Relaxed structures: BaCa2GaO4F

Biaxial strain was applied to BaCa2GaO4F in the (001) plane. Positive strain is tensile. The atoms and the rest of the lattice relaxed, so that the only stress is the imposed one.

BaCa2GaO4F (I4/mcm), -1% biaxial strain in the (001) plane, relaxed in HSE06 (VASP):
{"group": "I4/mcm", "cell": {"a": 6.591, "c": 11.207}, "sites": [["Ba", "4a", 0, 0, 0.25], ["Ca", "8h", 0.168, 0.332, 0.5], ["F", "4c", 0, 0, 0], ["Ga", "4b", 0, 0.5, 0.25], ["O", "16l", 0.1454, 0.3546, 0.137]]}

BaCa2GaO4F (I4/mcm), -1% biaxial strain in the (001) plane, relaxed in PBEsol (Quantum ESPRESSO):
{"group": "I4/mcm", "cell": {"a": 6.535, "c": 11.168}, "sites": [["Ba", "4a", 0, 0, 0.25], ["Ca", "8h", 0.1674, 0.3326, 0.5], ["F", "4c", 0, 0, 0], ["Ga", "4b", 0, 0.5, 0.25], ["O", "16l", 0.1465, 0.3535, 0.1356]]}

BaCa2GaO4F (I4/mcm), -1% biaxial strain in the (001) plane, relaxed in r2SCAN (VASP):
{"group": "I4/mcm", "cell": {"a": 6.586, "c": 11.216}, "sites": [["Ba", "4a", 0, 0, 0.25], ["Ca", "8h", 0.1671, 0.3329, 0.5], ["F", "4c", 0, 0, 0], ["Ga", "4b", 0, 0.5, 0.25], ["O", "16l", 0.1457, 0.3543, 0.1364]]}

BaCa2GaO4F (I4/mcm), -2% biaxial strain in the (001) plane, relaxed in HSE06 (VASP):
{"group": "I4/mcm", "cell": {"a": 6.524, "c": 11.262}, "sites": [["Ba", "4a", 0, 0, 0.25], ["Ca", "8h", 0.1676, 0.3324, 0.5], ["F", "4c", 0, 0, 0], ["Ga", "4b", 0, 0.5, 0.25], ["O", "16l", 0.146, 0.354, 0.137]]}

BaCa2GaO4F (I4/mcm), -2% biaxial strain in the (001) plane, relaxed in PBEsol (Quantum ESPRESSO):
{"group": "I4/mcm", "cell": {"a": 6.469, "c": 11.227}, "sites": [["Ba", "4a", 0, 0, 0.25], ["Ca", "8h", 0.1671, 0.3329, 0.5], ["F", "4c", 0, 0, 0], ["Ga", "4b", 0, 0.5, 0.25], ["O", "16l", 0.1471, 0.3529, 0.1356]]}

BaCa2GaO4F (I4/mcm), -2% biaxial strain in the (001) plane, relaxed in r2SCAN (VASP):
{"group": "I4/mcm", "cell": {"a": 6.519, "c": 11.275}, "sites": [["Ba", "4a", 0, 0, 0.25], ["Ca", "8h", 0.1668, 0.3332, 0.5], ["F", "4c", 0, 0, 0], ["Ga", "4b", 0, 0.5, 0.25], ["O", "16l", 0.1463, 0.3537, 0.1365]]}

BaCa2GaO4F (I4/mcm), -3% biaxial strain in the (001) plane, relaxed in HSE06 (VASP):
{"group": "I4/mcm", "cell": {"a": 6.458, "c": 11.308}, "sites": [["Ba", "4a", 0, 0, 0.25], ["Ca", "8h", 0.1673, 0.3327, 0.5], ["F", "4c", 0, 0, 0], ["Ga", "4b", 0, 0.5, 0.25], ["O", "16l", 0.1467, 0.3533, 0.1371]]}

BaCa2GaO4F (I4/mcm), -3% biaxial strain in the (001) plane, relaxed in PBEsol (Quantum ESPRESSO):
{"group": "I4/mcm", "cell": {"a": 6.403, "c": 11.289}, "sites": [["Ba", "4a", 0, 0, 0.25], ["Ca", "8h", 0.1668, 0.3332, 0.5], ["F", "4c", 0, 0, 0], ["Ga", "4b", 0, 0.5, 0.25], ["O", "16l", 0.1478, 0.3522, 0.1357]]}

BaCa2GaO4F (I4/mcm), -3% biaxial strain in the (001) plane, relaxed in r2SCAN (VASP):
{"group": "I4/mcm", "cell": {"a": 6.453, "c": 11.334}, "sites": [["Ba", "4a", 0, 0, 0.25], ["Ca", "8h", 0.1665, 0.3335, 0.5], ["F", "4c", 0, 0, 0], ["Ga", "4b", 0, 0.5, 0.25], ["O", "16l", 0.147, 0.353, 0.1365]]}

BaCa2GaO4F (I4/mcm), -3% biaxial strain in the (001) plane, other dimensions held, relaxed in HSE06 (VASP):
{"group": "I4/mcm", "cell": {"a": 6.458, "c": 11.151}, "sites": [["Ba", "4a", 0, 0, 0.25], ["Ca", "8h", 0.1664, 0.3336, 0.5], ["F", "4c", 0, 0, 0], ["Ga", "4b", 0, 0.5, 0.25], ["O", "16l", 0.147, 0.353, 0.1367]]}

BaCa2GaO4F (I4/mcm), -3% biaxial strain in the (001) plane, other dimensions held, relaxed in PBEsol (Quantum ESPRESSO):
{"group": "I4/mcm", "cell": {"a": 6.403, "c": 11.111}, "sites": [["Ba", "4a", 0, 0, 0.25], ["Ca", "8h", 0.1658, 0.3342, 0.5], ["F", "4c", 0, 0, 0], ["Ga", "4b", 0, 0.5, 0.25], ["O", "16l", 0.148, 0.352, 0.1352]]}

BaCa2GaO4F (I4/mcm), -3% biaxial strain in the (001) plane, other dimensions held, relaxed in r2SCAN (VASP):
{"group": "I4/mcm", "cell": {"a": 6.453, "c": 11.16}, "sites": [["Ba", "4a", 0, 0, 0.25], ["Ca", "8h", 0.1656, 0.3344, 0.5], ["F", "4c", 0, 0, 0], ["Ga", "4b", 0, 0.5, 0.25], ["O", "16l", 0.1473, 0.3527, 0.1361]]}
